Relaxed structures: Fm-3m Cu(111) on I41/amd ScVO4(101)

11 cells of Cu(111) on 2 of ScVO4(101), with [2-31] along [010]; the film is strained by +3.7% and −1.7% in the plane and −0.4% along its normal. The learned potential PET-MAD placed the film on the substrate, for up to three pairs of terminations. DFT then relaxed up to 6 Å on each side of the interface, with the rest of the substrate held and the rest of the film rigid, and the same atoms of each slab alone.

The interface (Cu66O64Sc16V16), relaxed in r2SCAN+rVV10:
162
Lattice="-4.0377 5.4402 0 -7.3299 -5.4402 0 0 0 43.2" pbc="T T F"
O -7.446 -3.023 7.183
O -9.096 -0.81 7.186
O -3.412 -0.81 7.186
O -5.799 2.417 7.183
Sc -6.025 -4.469 7.428
Sc -4.379 0.971 7.428
O -6.094 -0.301 7.698
O -0.411 -0.301 7.698
O -8.496 2.129 7.882
O -2.812 2.129 7.882
V -8.761 -2.283 7.952
V -3.078 -2.283 7.952
V -5.992 -0.227 9.343
V -0.309 -0.227 9.343
O -6.231 -4.625 9.434
O -4.585 0.815 9.434
O -8.622 -2.18 9.683
O -2.938 -2.18 9.683
O -5.814 -1.741 10.096
O -7.388 0.384 10.097
O -1.704 0.384 10.097
O -4.168 3.7 10.096
Sc -4.721 -3.502 10.408
Sc -3.075 1.938 10.408
Sc -7.65 -1.459 11.511
Sc -1.967 -1.459 11.511
O -6.631 -3.28 11.881
O -9.098 0.042 11.881
O -3.414 0.042 11.881
O -4.985 2.161 11.881
O -3.779 -2.805 12.111
O -2.133 2.635 12.111
O -6.151 -0.347 12.598
O -0.468 -0.347 12.598
V -6.429 -4.772 12.664
V -4.783 0.668 12.664
V -9.271 -2.663 13.799
V -3.587 -2.663 13.799
O -7.903 -1.647 13.865
O -2.219 -1.647 13.865
O -6.237 -4.629 14.352
O -4.591 0.811 14.352
O -4.955 -2.048 14.611
O -7.433 1.29 14.611
O -1.75 1.29 14.611
O -3.309 3.392 14.611
Sc -6.429 -0.553 14.934
Sc -0.746 -0.553 14.934
Sc -5.234 -3.884 16.07
Sc -3.587 1.556 16.07
O -6.707 -2.389 16.393
O -8.267 -0.288 16.393
O -2.583 -0.288 16.393
O -5.061 3.051 16.393
O -7.071 -5.248 16.652
O -5.425 0.192 16.652
O -3.76 -2.79 17.139
O -2.114 2.65 17.139
V -8.075 -1.775 17.205
V -2.392 -1.775 17.205
V -6.88 -5.106 18.34
V -5.234 0.334 18.34
O -5.511 -4.091 18.406
O -3.865 1.35 18.406
O -7.912 -1.656 18.903
O -2.228 -1.644 18.9
O -5.068 -1.167 19.127
O -0.926 0.946 19.121
O -6.612 0.958 19.1
O -3.398 4.28 19.114
Sc -4.042 -2.994 19.475
Sc -2.385 2.45 19.468
Sc -6.909 -0.911 20.583
Sc -1.236 -0.887 20.579
O -8.338 0.613 20.876
O -2.656 0.626 20.873
O -4.218 2.774 20.921
O -5.862 -2.697 20.978
O -8.764 -2.319 21.273
O -3.094 -2.288 21.254
O -5.42 0.246 21.532
O -11.083 0.209 21.575
V -9.685 1.224 21.722
V -4.024 1.258 21.667
V -2.935 -2.107 22.945
O -7.219 -1.022 22.898
O -1.57 -1.044 22.942
V -8.537 -2.127 22.952
O -3.904 1.299 23.329
O -9.533 1.21 23.394
Sc -11.336 -0.016 23.649
Sc -5.66 0.066 23.614
O -4.33 -1.498 23.739
O -8.114 -3.55 23.811
O -9.898 -1.499 23.795
O -6.649 1.871 23.771
Cu -7.437 -3.034 25.821
Cu -4.984 -1.957 25.824
Cu -6.869 1.904 25.848
Cu -9.566 -1.478 25.867
Cu -9.287 0.985 25.85
Cu -2.588 -1.009 26.044
Cu -7.114 -0.57 26.032
Cu -2.442 1.435 26.017
Cu -4.566 2.953 26.025
Cu -0.298 -0.039 26.221
Cu -4.744 0.478 26.157
Cu -5.98 -3.177 27.858
Cu -3.608 -2.213 27.929
Cu -8.112 -1.714 27.937
Cu -7.859 0.79 27.934
Cu -5.702 -0.742 28.027
Cu -10.141 -0.213 28.021
Cu -5.535 1.781 28.024
Cu -3.121 2.766 27.991
Cu -3.314 0.275 28.071
Cu -0.998 1.31 28.055
Cu -5.265 4.219 28.093
Cu -6.856 -4.34 30.014
Cu -4.535 -3.354 29.981
Cu -9.019 -2.844 30.045
Cu -6.656 -1.888 29.998
Cu -4.277 -0.891 30.033
Cu -8.747 -0.386 30.023
Cu -6.426 0.596 30.017
Cu -4.061 1.604 30.029
Cu -6.216 3.073 30.048
Cu -3.798 4.07 30.04
Cu -1.9 0.119 30.066
Cu -7.568 -3.034 32.067
Cu -5.202 -2.045 32.067
Cu -9.703 -1.551 32.067
Cu -2.836 -1.056 32.067
Cu -7.337 -0.562 32.067
Cu -0.47 -0.067 32.067
Cu -4.971 0.427 32.067
Cu -9.471 0.922 32.067
Cu -2.604 1.416 32.067
Cu -7.105 1.911 32.067
Cu -4.739 2.9 32.067
Cu -6.117 -3.209 34.087
Cu -3.751 -2.22 34.087
Cu -8.252 -1.725 34.087
Cu -5.886 -0.736 34.087
Cu -10.387 -0.242 34.087
Cu -3.52 0.253 34.087
Cu -8.02 0.748 34.087
Cu -1.153 1.242 34.087
Cu -5.654 1.737 34.087
Cu -3.288 2.726 34.087
Cu -5.423 4.21 34.087
Cu -7.031 -4.374 36.097
Cu -4.665 -3.385 36.097
Cu -9.166 -2.891 36.097
Cu -6.8 -1.902 36.097
Cu -4.433 -0.912 36.097
Cu -8.934 -0.418 36.097
Cu -2.067 0.077 36.097
Cu -6.568 0.571 36.097
Cu -4.202 1.56 36.097
Cu -6.337 3.044 36.097
Cu -3.97 4.033 36.097

The strained slab of Fm-3m Cu(111) alone (Cu66), relaxed in r2SCAN+rVV10:
66
Lattice="-4.0377 5.4402 0 -7.3299 -5.4402 0 0 0 24" pbc="T T F"
Cu -7.396 -2.994 6.96
Cu -5.028 -2.008 6.963
Cu -9.53 -1.51 6.964
Cu -2.665 -1.017 6.963
Cu -7.163 -0.522 6.961
Cu -0.3 -0.026 6.96
Cu -4.798 0.466 6.961
Cu -9.302 0.963 6.96
Cu -2.433 1.457 6.961
Cu -6.933 1.95 6.961
Cu -4.569 2.94 6.961
Cu -5.954 -3.179 8.973
Cu -3.587 -2.191 8.974
Cu -8.086 -1.696 8.974
Cu -5.72 -0.705 8.973
Cu -10.222 -0.213 8.972
Cu -3.355 0.282 8.973
Cu -7.859 0.777 8.97
Cu -0.989 1.27 8.972
Cu -5.49 1.765 8.972
Cu -3.124 2.754 8.972
Cu -5.258 4.238 8.974
Cu -6.874 -4.352 10.991
Cu -9.009 -2.869 10.991
Cu -6.639 -1.878 10.992
Cu -4.274 -0.892 10.992
Cu -8.777 -0.398 10.99
Cu -1.91 0.099 10.992
Cu -6.412 0.593 10.989
Cu -4.045 1.581 10.992
Cu -8.545 2.077 10.991
Cu -6.177 3.066 10.993
Cu -3.812 4.055 10.992
Cu -7.561 -3.052 13.01
Cu -5.195 -2.063 13.01
Cu -9.696 -1.568 13.01
Cu -2.829 -1.074 13.01
Cu -7.33 -0.579 13.01
Cu -0.463 -0.084 13.01
Cu -4.963 0.41 13.01
Cu -9.464 0.905 13.01
Cu -2.597 1.399 13.01
Cu -7.098 1.894 13.01
Cu -4.732 2.883 13.01
Cu -6.11 -3.226 15.03
Cu -3.744 -2.237 15.03
Cu -8.245 -1.742 15.03
Cu -5.879 -0.753 15.03
Cu -10.38 -0.259 15.03
Cu -3.513 0.236 15.03
Cu -8.013 0.73 15.03
Cu -1.147 1.225 15.03
Cu -5.647 1.72 15.03
Cu -3.281 2.709 15.03
Cu -5.416 4.192 15.03
Cu -7.024 -4.392 17.04
Cu -4.658 -3.402 17.04
Cu -9.159 -2.908 17.04
Cu -6.793 -1.919 17.04
Cu -4.426 -0.93 17.04
Cu -8.927 -0.435 17.04
Cu -2.06 0.06 17.04
Cu -6.561 0.554 17.04
Cu -4.195 1.543 17.04
Cu -6.33 3.027 17.04
Cu -3.963 4.016 17.04
